Relaxed structures: amorphous SiO2/HfO2 with an oxide layer of 50% Lu and 50% Zr

Each slab has the added oxide between SiO2 below and HfO2 above. Learned potentials melted, quenched and relaxed it. DFT then relaxed only its middle, for up to 12 steps.

A slab (Hf24Lu4O110Si24Zr4), relaxed in r2SCAN:
166
Lattice="10.5 0 0 0 10.5 0 0 0 29" pbc="T T F"
O 3.533 9.895 5.117
O 1.272 0.677 5.206
O 3.287 2.171 5.173
O 3.229 7.18 5.467
O 9.991 2.781 5.56
Si 2.821 0.724 5.72
O 2.45 4.68 5.684
O 9.232 0.253 5.909
O 5.011 3.895 5.861
Si 0.002 1.269 5.967
O 7.404 2.807 6.017
Si 3.462 3.5 6.08
Si 3.416 8.642 6.148
Si 2.376 6.126 6.378
Si 8.826 3.444 6.488
O 0.836 6.633 6.54
O 8.62 5.064 6.587
Si 6.089 3.212 6.864
O 1.993 8.897 6.944
O 7.237 9.408 7.035
O 4.726 8.61 7.081
Si 8.752 9.887 7.209
O 3.221 0.674 7.327
O 6.768 6.92 7.281
O 9.786 8.64 7.381
O 0.48 1.343 7.527
Si 0.744 7.982 7.47
O 5.498 1.942 7.687
O 3.233 3.182 7.679
Si 7.53 5.58 7.703
Si 6.188 8.374 7.699
O 6.457 4.384 7.916
O 3.021 6.167 7.893
O 9.069 2.975 8.03
Si 3.953 1.817 8.228
O 8.807 0.345 8.528
Si 9.789 1.639 8.587
O 8.542 5.873 8.964
O 1.115 7.645 9.002
Si 2.537 6.92 9.284
O 6.153 8.42 9.316
O 3.813 1.724 9.831
O 3.658 7.942 9.807
O 10.261 1.573 10.092
Si 8.562 5.436 10.501
O 2.19 5.916 10.483
Si 5.038 8.435 10.505
O 8.991 3.899 10.791
O 7.024 5.566 10.921
Si 2.992 2.031 11.201
O 2.334 3.506 11.21
O 4.54 4.91 11.194
O 4.987 9.859 11.184
O 1.783 1.009 11.385
Si 0.171 1.027 11.546
Si 2.958 4.957 11.491
O 9.508 6.33 11.514
O 5.394 7.375 11.742
Si 5.748 5.774 11.831
O 10.453 10.042 12.192
Si 8.806 3.28 12.292
O 9.835 2.051 12.493
O 3.808 1.926 12.611
O 7.286 3.012 12.684
Lu 5.098 0.254 13.027
O 2.777 5.46 13.032
Si 9.55 6.02 13.111
O 9.239 4.458 13.352
O 6.022 5.409 13.371
O 2.212 8.931 13.435
Si 0.792 9.772 13.594
O 8.542 6.968 13.928
O 0.473 6.274 13.952
O 1.207 0.762 14.118
O 6.224 1.437 14.289
O 1.278 3.702 14.335
Si 1.747 5.236 14.256
Zr 6.368 3.432 14.495
Zr 2.581 2.064 14.565
O 5.543 9.177 14.563
Lu 6.492 7.178 14.654
O 10.377 9.005 14.66
O 3.774 0.382 14.971
Zr 3.454 8.704 14.962
O 4.425 3.616 15.108
O 4.477 6.915 15.423
Hf 9.693 7.491 15.727
O 6.601 5.086 15.847
O 2.26 5.503 15.791
Lu 5.692 0.514 16.091
O 7.791 8.057 16.224
O 9.501 5.502 16.292
O 2.095 2.346 16.48
O 6.996 2.33 16.527
Zr 4.42 5.236 16.55
O 2.31 8.807 16.474
Lu 0.701 4.156 16.814
Hf 7.815 5.07 17.537
O 10.058 8.056 17.607
O 9.38 3.311 17.836
O 6.773 10.411 17.825
O 4.154 0.036 17.916
O 4.271 3.394 17.926
O 5.811 5.806 18.038
O 9.198 0.083 18.121
Hf 8.054 8.76 18.147
Hf 7.914 1.774 18.242
O 3.545 7.031 18.174
Hf 2.869 1.825 18.267
Hf 2.622 8.857 18.428
O 0.645 5.367 18.604
O 8.253 6.686 18.582
O 1.655 0.242 18.75
O 7.17 3.734 18.932
O 1.523 3.02 18.993
O 6.363 8.495 19.355
Hf 4.983 6.916 19.519
Hf 10.188 6.887 19.451
Hf 5.417 10.344 19.544
O 1.114 8.421 19.649
O 6.515 1.536 19.727
Hf 5.328 3.388 19.656
Hf 10.306 3.587 19.695
Hf 10.445 10.295 19.656
O 4.007 1.714 20.058
O 9.438 1.71 20.082
O 3.952 8.811 20.077
O 9.1 8.756 20.077
O 4.314 5.113 20.189
O 9.268 5.188 20.264
O 5.202 3.434 21.768
O 10.455 3.428 21.784
O 5.203 6.935 21.764
O 10.454 6.931 21.785
O 5.201 10.436 21.767
O 10.453 10.427 21.782
O 2.677 3.434 21.966
O 7.928 3.437 21.973
O 2.674 6.933 21.961
O 7.931 6.938 21.973
O 2.674 10.431 21.963
O 7.927 10.44 21.974
Hf 3.794 1.683 22.249
Hf 3.793 5.186 22.248
Hf 3.793 8.683 22.246
Hf 9.045 1.687 22.268
Hf 9.046 5.186 22.269
Hf 9.045 8.689 22.267
Hf 1.214 3.43 23.363
Hf 6.455 3.438 23.356
Hf 1.213 6.931 23.363
Hf 6.455 6.938 23.353
Hf 1.212 10.429 23.362
Hf 6.453 10.439 23.356
O 5.164 1.69 23.724
O 10.422 1.68 23.737
O 5.162 5.191 23.723
O 10.418 5.179 23.742
O 5.162 8.688 23.72
O 10.418 8.687 23.741
O 2.364 1.68 23.781
O 7.605 1.69 23.791
O 2.36 5.185 23.781
O 7.602 5.188 23.786
O 2.362 8.678 23.781
O 7.602 8.69 23.787

A slab (Hf24Lu4O110Si24Zr4), relaxed in r2SCAN:
166
Lattice="10.5 0 0 0 10.5 0 0 0 29" pbc="T T F"
O 6.418 1.572 5.225
O 4.098 6.416 5.226
O 6.151 4.342 5.251
O 1.29 6.825 5.271
O 8.534 3.008 5.398
O 9.166 7.465 5.371
O 7.341 9.453 5.532
O 0.769 2.7 5.797
Si 6.956 3.012 5.795
O 6.619 6.899 5.803
O 4.811 10.078 5.79
O 10.021 4.987 5.86
Si 5.498 5.743 5.859
Si 6.309 0.128 5.985
Si 10.364 6.546 6.001
Si 2.75 7.057 5.965
Si 7.791 7.989 6.085
Si 9.867 3.431 6.206
O 2.774 8.665 6.196
O 2.642 0.963 6.255
Si 3.431 10.082 6.619
Si 2.055 2.389 6.754
O 3.116 3.634 6.774
O 6.863 2.955 7.428
O 5.06 5.32 7.365
O 2.64 6.227 7.359
O 6.517 0.387 7.57
O 10.346 6.828 7.612
Si 3.524 4.917 7.718
O 8.091 8.083 7.693
O 9.66 3.035 7.781
O 3.594 10.123 8.226
O 1.585 2.335 8.312
Si 6.589 1.735 8.455
Si 9.029 7.041 8.532
O 8.13 5.674 8.706
Si 0.033 2.158 8.887
O 9.982 0.571 9.076
O 5.133 1.566 9.132
O 3.196 4.553 9.233
Si 4.506 0.076 9.526
O 9.682 8.129 9.579
O 7.599 2.099 9.669
O 5.587 4.936 9.902
Si 7.057 5.561 9.979
O 5.527 9.361 9.993
Si 9.589 9.731 10.03
O 10.495 2.983 10.278
Si 4.104 4.647 10.544
O 8.015 9.757 10.485
O 7.106 7.089 10.607
O 3.844 0.614 10.925
Si 6.771 8.788 10.941
O 7.689 4.449 11.052
Si 7.478 2.737 11.158
O 0.183 9.876 11.222
O 3.887 3.303 11.395
O 3.755 5.912 11.447
O 1.921 7.84 11.453
Si 4.466 1.847 11.822
O 6.101 2.169 11.792
Si 10.246 2.994 11.894
O 8.736 2.346 12.054
Si 0.657 8.62 12.165
O 9.889 7.683 12.318
Si 2.906 6.925 12.358
O 6.569 8.725 12.513
O 10.193 4.495 12.579
Lu 8.659 6.098 12.598
O 0.799 2.101 12.654
O 4.146 1.413 13.346
O 3.895 7.796 13.28
O 1.983 6.187 13.493
O 1.268 9.236 13.573
O 6.957 5.868 13.942
Lu 1.26 0.801 14.131
Lu 5.824 7.666 14.252
O 7.356 1.973 14.584
Zr 0.606 5.069 14.564
O 9.446 6.279 14.552
Zr 5.461 1.662 14.918
O 1.751 3.469 15.072
Lu 2.443 7.866 15.081
O 10.178 0.843 15.606
O 9.567 3.972 15.607
Zr 7.967 5.613 15.749
O 4.286 3.054 15.789
O 4.372 7.611 15.897
O 2.36 1.103 15.972
Zr 8.683 2.217 16.002
O 1.143 6.431 16.027
O 5.607 0.207 16.131
Si 2.736 2.7 16.087
O 6.919 7.272 16.195
O 6.989 3.993 16.515
O 1.41 9.02 16.602
Hf 0.64 0.211 17.363
O 7.611 1.462 17.58
O 2.343 3.1 17.62
Hf 5.438 7.485 17.628
Hf 0.418 7.457 17.73
O 4.343 5.589 17.833
O 9.467 5.697 17.756
O 10.078 2.226 17.911
O 9.742 9.265 17.858
O 4.368 9.259 17.991
Hf 5.744 4.075 18.102
Hf 5.837 0.277 18.208
O 4.907 2.176 18.207
Hf 0.583 4.021 18.41
O 6.844 8.891 18.404
O 1.475 5.826 18.498
O 6.678 6.038 18.601
O 2.054 0.562 18.846
O 1.536 8.213 19.174
Hf 8.494 2.02 19.402
Hf 3.24 2.199 19.424
O 7.279 3.706 19.37
Hf 3.186 5.609 19.503
Hf 8.361 5.576 19.47
Hf 3.112 9.283 19.502
Hf 8.487 9.318 19.476
O 7.187 0.491 19.793
O 9.746 0.426 19.95
O 1.896 3.762 19.888
O 4.457 4.005 19.925
O 9.715 3.96 19.923
O 4.218 7.401 19.871
O 9.321 7.417 19.855
O 4.397 0.451 19.98
O 3.25 2.183 21.596
O 8.499 2.183 21.599
O 3.25 5.685 21.597
O 8.499 5.684 21.599
O 3.25 9.183 21.596
O 8.5 9.181 21.598
O 0.527 2.18 21.799
O 5.779 2.182 21.794
O 0.527 5.68 21.797
O 5.779 5.681 21.793
O 0.528 9.181 21.796
O 5.778 9.183 21.793
Hf 4.667 0.433 22.081
Hf 9.917 0.428 22.084
Hf 4.666 3.933 22.079
Hf 9.915 3.929 22.085
Hf 4.666 7.432 22.079
Hf 9.915 7.43 22.084
Hf 2.003 2.18 23.184
Hf 7.252 2.181 23.184
Hf 2.003 5.679 23.184
Hf 7.253 5.681 23.184
Hf 2.004 9.179 23.183
Hf 7.251 9.181 23.183
O 0.858 0.429 23.609
O 3.3 0.432 23.553
O 6.107 0.433 23.606
O 8.549 0.43 23.556
O 0.858 3.93 23.612
O 3.298 3.932 23.552
O 6.107 3.933 23.607
O 8.548 3.933 23.558
O 0.859 7.43 23.608
O 3.299 7.432 23.555
O 6.108 7.433 23.605
O 8.549 7.432 23.558

A slab (Hf24Lu4O110Si24Zr4), relaxed in r2SCAN:
166
Lattice="10.5 0 0 0 10.5 0 0 0 29" pbc="T T F"
O 2.559 4.74 5.295
O 4.433 6.752 5.309
O 5.259 4.156 5.365
O 10.474 4.151 5.632
Si 4.066 5.213 5.743
O 2.59 8.597 5.742
O 5.955 1.586 5.85
O 5.133 9.379 5.805
O 7.864 3.404 6.043
O 10.284 9.016 6.02
Si 4.122 8.143 6.148
Si 6.244 3.152 6.229
Si 1.242 4.993 6.247
O 0.971 6.608 6.278
O 7.634 10.082 6.306
Si 1.165 8.214 6.449
Si 6.064 0.06 6.463
Si 9.262 3.897 6.707
Si 8.955 9.348 6.946
O 3.843 5.244 7.342
O 9.126 5.378 7.349
O 8.441 7.936 7.519
O 4.256 7.725 7.746
O 5.896 3.523 7.775
O 1.379 4.453 7.799
O 9.848 2.943 7.922
O 5.434 0.229 7.963
O 1.408 8.662 7.983
O 6.817 6.023 8.123
Si 8.358 6.497 8.199
O 9.446 10.3 8.16
Si 3.867 6.323 8.536
Si 6.134 4.733 8.837
Si 0.545 3.571 8.896
Si 6.044 0.234 9.444
O 2.565 6.704 9.381
Si 1.79 8.128 9.445
O 7.56 0.774 9.468
O 4.857 5.475 9.547
O 1.64 2.676 9.624
Si 8.979 0.043 9.686
O 7.276 4.09 9.806
O 8.823 6.639 9.758
O 10.04 4.22 10.068
O 2.619 9.323 10.12
O 5.923 9.269 10.212
O 0.561 7.763 10.427
O 8.792 9.135 10.473
O 10.001 0.903 10.591
O 5.276 0.998 10.678
Si 8.557 4.119 10.835
Si 9.48 7.723 10.774
Si 2.022 2.577 11.199
O 2.654 1.129 11.407
O 3.062 3.787 11.509
Si 2.638 10.051 11.566
Si 5.473 10.104 11.575
O 8.543 2.691 11.719
Si 9.84 1.728 12.018
O 8.144 5.076 12.036
O 0.695 2.662 12.122
O 4.072 9.616 12.231
O 9.56 7.413 12.388
O 2.803 6.357 12.537
O 1.442 9.464 12.473
Si 3.488 4.828 12.662
O 6.607 10.114 12.677
O 5.068 5.141 12.954
O 9.665 0.903 13.346
Hf 1.504 7.672 13.296
Lu 6.934 4.004 13.451
O 5.638 2.264 13.67
Si 9.126 7.316 14.006
O 2.904 4.346 14.069
O 2.963 1.457 14.291
Lu 4.488 6.922 14.258
O 8.265 6.048 14.533
O 2.848 8.383 14.498
O 8.673 8.787 14.481
O 0.138 7.008 14.638
Zr 6.67 9.74 14.61
Si 4.573 1.654 14.656
O 6.134 7.927 14.753
O 4.784 0.09 15.167
O 0.381 4.038 15.188
Lu 9.743 0.14 15.278
Hf 2.139 3.126 15.372
O 7.822 3.491 15.433
O 7.729 0.545 15.696
Zr 2.562 10.237 15.713
O 1.012 1.445 15.886
Zr 9.262 4.758 15.854
O 0.814 9.269 15.88
O 4.313 2.619 15.981
O 4.159 6.335 16.118
Lu 7.696 1.997 17.236
Hf 0.754 7.84 17.346
O 2.896 8.88 17.275
O 2.23 3.521 17.394
O 9.521 6.155 17.475
O 9.62 0.843 17.584
O 6.102 8.63 17.596
O 9.284 8.673 17.55
O 5.843 0.837 17.693
O 2.645 0.881 17.668
O 9.421 3.489 17.706
Hf 4.324 7.344 17.736
O 6.144 6.146 17.763
O 2.181 6.436 17.76
Hf 0.694 2.11 18.002
Zr 4.407 2.215 18.013
Hf 7.71 7.465 18.081
O 6.299 3.301 18.212
O 0.857 8.93 19.004
Hf 2.37 4.916 19.079
Hf 5.838 4.88 19.229
Hf 9.684 4.919 19.214
Hf 2.658 9.982 19.185
Hf 6.016 10.012 19.175
Hf 9.441 10.04 19.156
O 4.065 3.738 19.295
O 0.773 3.617 19.438
O 4.285 8.867 19.419
O 4.177 6.182 19.531
O 7.797 0.832 19.576
O 0.739 0.886 19.628
O 7.821 5.897 19.615
O 7.746 8.756 19.58
O 4.242 0.915 19.694
O 0.651 6.15 19.694
O 2.489 4.967 21.306
O 5.991 4.967 21.307
O 9.492 4.966 21.305
O 2.491 10.216 21.308
O 5.989 10.216 21.308
O 9.493 10.216 21.308
O 2.491 2.241 21.5
O 5.991 2.242 21.502
O 9.488 2.242 21.5
O 2.49 7.493 21.498
O 5.991 7.493 21.501
O 9.49 7.492 21.5
Hf 0.739 1.127 21.79
Hf 4.24 1.127 21.791
Hf 7.739 1.127 21.791
Hf 0.739 6.377 21.788
Hf 4.24 6.378 21.789
Hf 7.74 6.378 21.789
Hf 2.491 3.713 22.889
Hf 5.991 3.713 22.89
Hf 9.49 3.714 22.889
Hf 2.49 8.963 22.89
Hf 5.991 8.963 22.891
Hf 9.492 8.963 22.891
O 0.739 2.566 23.313
O 4.24 2.566 23.316
O 7.74 2.565 23.318
O 0.739 5.007 23.263
O 4.239 5.007 23.263
O 7.742 5.006 23.263
O 0.741 7.815 23.314
O 4.239 7.815 23.315
O 7.741 7.815 23.317
O 0.741 10.257 23.265
O 4.24 10.257 23.266
O 7.74 10.256 23.265

A slab (Hf24Lu4O110Si24Zr4), relaxed in r2SCAN:
166
Lattice="10.5 0 0 0 10.5 0 0 0 29" pbc="T T F"
O 8.712 0.802 5.369
O 3.571 0.845 5.536
O 0.924 1.578 5.484
O 3.072 6.178 5.525
O 9.361 3.34 5.611
O 2.744 3.464 5.625
O 8.337 8.736 5.81
O 6.132 10.405 5.767
Si 9.87 1.815 5.948
O 0.664 5.128 5.932
O 8.807 6.131 6.02
O 4.128 8.732 5.995
Si 2.43 1.911 6.053
Si 7.721 10.218 6.112
Si 2.249 4.91 6.173
Si 4.583 10.281 6.294
Si 9.651 4.77 6.355
Si 3.612 7.319 6.581
Si 8.448 7.494 6.851
O 4.711 6.505 7.459
O 7.008 7.413 7.545
O 9.931 1.533 7.552
O 2.352 7.602 7.591
O 2.51 1.845 7.68
O 7.852 10.403 7.725
O 2.392 4.998 7.798
O 4.439 0.126 7.897
O 9.295 4.494 7.927
O 9.434 7.773 8.129
O 7.606 2.42 8.221
O 6.715 4.896 8.309
Si 6.062 6.389 8.319
Si 8.604 1.15 8.406
Si 2.115 6.365 8.63
Si 3.667 1.329 8.698
Si 7.96 3.932 8.68
O 4.771 2.489 9.075
O 0.673 6.447 9.361
Si 9.792 7.241 9.575
O 5.842 6.867 9.837
O 9.106 0.805 9.873
O 3.138 6.548 9.851
O 3.104 0.586 10.044
O 8.549 6.36 10.041
O 8.325 3.935 10.282
Si 5.113 2.931 10.637
O 4.917 4.527 10.591
O 9.827 8.373 10.753
Si 5.517 5.92 11.099
O 0.832 0.17 11.185
O 6.451 2.331 11.225
Si 8.384 5.27 11.223
Si 9.878 0.85 11.283
O 2.705 8.725 11.301
Si 2.385 10.3 11.253
Si 2.968 7.106 11.354
O 3.963 2.508 11.762
O 6.891 5.525 11.878
O 4.426 6.719 12.023
O 9.716 2.204 12.073
O 1.767 6.327 12.066
Si 9.008 8.702 12.12
O 7.459 8.17 12.23
O 8.939 10.336 12.23
O 9.548 5.487 12.308
O 2.858 0.37 12.767
Lu 7.754 2.04 12.855
Si 4.002 1.551 13.03
O 5.437 0.877 13.429
O 9.847 8.177 13.413
Zr 0.423 6.433 13.496
Si 6.869 8.013 13.753
O 7.938 3.925 13.872
O 5.323 8.14 14.238
O 7.456 6.633 14.342
O 3.36 2.238 14.387
O 2.082 7.454 14.367
O 7.379 9.403 14.439
Si 7.148 5.074 14.682
O 8.637 1.546 14.834
O 5.546 4.829 14.826
Zr 2.06 0.402 15.207
O 0.365 5.205 15.192
Hf 5.65 10.434 15.24
Zr 3.667 7.461 15.345
O 3.742 9.752 15.386
Lu 9.11 10.194 15.483
Lu 9.39 3.397 15.619
O 0.769 9.521 15.58
Hf 4.208 3.61 15.73
O 0.794 1.894 15.789
O 5.561 1.921 15.848
O 3.198 5.44 15.837
O 7.804 4.882 16.165
O 7.215 10.377 16.654
Hf 1.421 5.603 16.954
O 2.502 7.544 17.137
O 2.738 3.297 17.207
O 2.272 0.329 17.382
O 10.098 0.11 17.534
O 5.249 3.803 17.549
O 0.063 7.166 17.532
O 5.08 7.442 17.465
O 4.995 0.091 17.614
O 0.142 3.918 17.572
O 7.726 7.506 17.555
Lu 6.484 5.704 17.68
Hf 1.088 8.979 17.725
Hf 6.361 1.867 17.751
Hf 1.152 2.046 17.819
O 8.144 2.829 17.782
Zr 6.539 9.081 18.192
O 2.617 5.479 18.74
O 7.237 0.584 19.015
Hf 3.746 7.234 19.009
Hf 3.68 0.245 19.113
Hf 3.801 3.774 19.07
Hf 9.27 3.909 19.144
O 7.946 5.42 19.144
Hf 9.127 7.163 19.058
O 2.584 9.002 19.182
Hf 9.093 0.122 19.257
O 2.551 2.008 19.354
O 10.262 1.981 19.52
O 5.12 2.057 19.479
O 10.475 8.962 19.518
O 5.045 5.539 19.55
O 8.009 8.861 19.569
O 5.078 8.963 19.648
O 10.405 5.527 19.659
O 3.965 3.729 21.247
O 9.219 3.747 21.247
O 9.222 7.247 21.245
O 3.964 0.242 21.256
O 9.217 0.236 21.255
O 3.97 7.218 21.253
O 1.242 3.74 21.448
O 6.494 3.738 21.434
O 1.249 7.241 21.445
O 6.495 7.235 21.436
O 1.243 0.238 21.461
O 6.489 0.239 21.45
Hf 0.13 1.99 21.739
Hf 5.373 1.99 21.737
Hf 0.129 5.493 21.732
Hf 5.374 5.485 21.731
Hf 0.129 8.988 21.744
Hf 5.381 8.984 21.734
Hf 2.714 0.236 22.844
Hf 7.961 0.24 22.835
Hf 2.713 3.736 22.836
Hf 7.958 3.742 22.827
Hf 2.713 7.232 22.838
Hf 7.963 7.238 22.827
O 4.004 1.989 23.213
O 9.249 1.996 23.201
O 4.003 5.476 23.207
O 9.25 5.497 23.198
O 4.005 8.98 23.201
O 9.253 8.989 23.21
O 1.563 1.991 23.269
O 6.811 1.995 23.26
O 1.56 5.491 23.265
O 6.809 5.489 23.256
O 1.565 8.982 23.274
O 6.814 8.986 23.259

A slab (Hf24Lu4O110Si24Zr4), relaxed in r2SCAN:
166
Lattice="10.5 0 0 0 10.5 0 0 0 29" pbc="T T F"
O 4.519 5.859 5.098
O 6.736 7.377 5.237
O 4.384 8.617 5.2
O 4.951 3.143 5.433
O 5.227 0.574 5.635
O 8.844 5.83 5.575
Si 5.155 7.275 5.621
O 8.979 3.137 5.774
O 2.621 10.382 5.887
O 0.638 4.596 6.032
Si 4.517 4.554 6.089
Si 4.161 9.939 6.106
Si 8.043 7.101 6.172
O 9.036 8.365 6.234
O 8.569 0.456 6.28
O 1.422 2.11 6.342
Si 9.541 4.578 6.291
Si 5.426 1.963 6.449
Si 8.461 1.982 6.796
O 3.075 4.313 6.782
Si 1.598 0.597 6.922
Si 1.624 3.633 6.896
O 6.899 2.22 7.015
Si 9.264 9.726 7.07
O 0.322 10.137 7.115
O 5.689 4.797 7.196
O 5.017 7.252 7.247
O 7.51 6.721 7.669
O 4.37 9.854 7.746
O 4.508 1.939 7.803
O 9.303 4.631 7.924
Si 6.006 6.187 7.968
O 9.339 2.092 8.177
O 2.257 0.732 8.401
O 1.1 3.578 8.449
O 8.564 9.489 8.538
Si 3.866 0.668 8.587
Si 10.008 3.449 8.809
O 5.939 6.23 9.581
O 10.496 8.157 9.666
Si 9.085 8.933 9.942
O 4.232 0.431 10.166
O 9.529 3.498 10.327
O 7.934 7.941 10.498
O 5.396 8.597 10.53
Si 6.434 7.354 10.644
O 10.152 5.924 10.745
Si 0.582 7.192 10.807
O 2.216 6.88 10.88
O 9.462 10.065 11.017
Si 4.6 9.787 11.26
Si 9.74 4.573 11.522
O 3.235 9.102 11.979
O 6.381 6.699 12.117
O 0.596 4.079 12.278
Si 2.319 7.756 12.269
O 0.68 8.002 12.274
Si 9.291 0.39 12.386
O 7.752 0.828 12.496
O 10.482 1.476 12.458
O 8.594 4.784 12.583
O 5.278 10.223 12.652
Si 0.521 2.789 13.247
Si 6.958 6.989 13.591
O 2.849 7.294 13.732
O 2.05 2.621 13.757
O 8.527 7.399 13.823
O 9.359 10 13.8
Zr 7.018 10.357 14.111
O 6.028 8.206 14.21
Zr 4.033 9.258 14.25
O 9.978 3.143 14.449
Lu 9.016 5.148 14.624
O 2.479 10.404 14.631
O 6.802 5.813 14.682
O 5.239 0.039 15.203
O 7.446 1.431 15.177
Zr 9.596 8.56 15.216
Si 2.311 3.002 15.32
O 0.222 6.856 15.43
O 1.723 4.505 15.561
O 3.804 2.756 15.822
Zr 2.265 6.45 15.81
Si 1.825 0.327 16.022
O 1.228 1.858 16.012
O 3.794 8.156 16.016
O 7.888 9.203 16.029
Lu 9.175 2.126 16.23
O 8.154 4.07 16.241
Lu 5.65 6.94 16.186
Lu 5.703 1.83 16.314
O 4.074 5.537 16.256
O 0.584 9.761 16.253
O 2.74 0.314 17.362
O 2.032 5.938 17.841
O 5.834 0.3 17.914
O 7.596 2.153 17.909
O 6.123 5.64 17.89
O 9.343 0.324 17.957
O 5.487 3.167 18.043
Hf 4.052 4.533 18.013
O 5.859 8.26 17.996
O 9.876 3.014 18.067
O 9.398 8.293 18.069
O 2.399 3.331 18.209
Hf 7.694 4.283 18.193
O 9.426 5.504 18.158
O 2.299 8.52 18.252
Hf 4.146 9.56 18.309
Hf 7.641 9.633 18.26
Hf 0.509 9.58 18.42
Hf 0.673 4.47 18.584
Hf 9.254 1.735 19.54
O 4.084 5.898 19.513
O 4.062 0.595 19.637
O 0.772 0.687 19.569
Hf 5.969 1.788 19.553
Hf 5.958 6.918 19.616
Hf 9.332 6.923 19.637
Hf 2.35 7.073 19.641
Hf 2.485 1.917 19.687
O 7.597 0.471 19.86
O 7.621 5.804 19.883
O 7.603 8.35 19.948
O 0.67 5.893 20.011
O 4.173 8.387 20.029
O 4.154 3.116 20.147
O 7.658 3.146 20.091
O 0.554 8.4 20.087
O 0.696 3.174 20.168
O 2.392 7.243 21.727
O 5.886 7.238 21.732
O 9.384 7.239 21.728
O 2.396 1.987 21.752
O 5.888 1.985 21.753
O 9.383 1.984 21.754
O 2.392 4.513 21.937
O 5.888 4.511 21.948
O 9.389 4.51 21.943
O 2.395 9.77 21.925
O 5.897 9.768 21.928
O 9.393 9.768 21.926
Hf 0.641 3.399 22.235
Hf 4.14 3.395 22.239
Hf 7.637 3.397 22.241
Hf 7.643 8.65 22.21
Hf 0.643 8.653 22.206
Hf 4.144 8.651 22.207
Hf 2.396 0.729 23.33
Hf 5.895 0.729 23.332
Hf 9.393 0.729 23.331
Hf 2.392 5.991 23.316
Hf 5.888 5.991 23.323
Hf 9.39 5.991 23.318
O 0.642 2.024 23.705
O 4.142 2.023 23.714
O 7.637 2.025 23.715
O 0.639 7.283 23.677
O 4.138 7.283 23.685
O 7.637 7.283 23.686
O 0.644 10.081 23.744
O 4.146 10.079 23.744
O 7.647 10.08 23.749
O 0.642 4.843 23.752
O 4.137 4.841 23.76
O 7.64 4.844 23.758
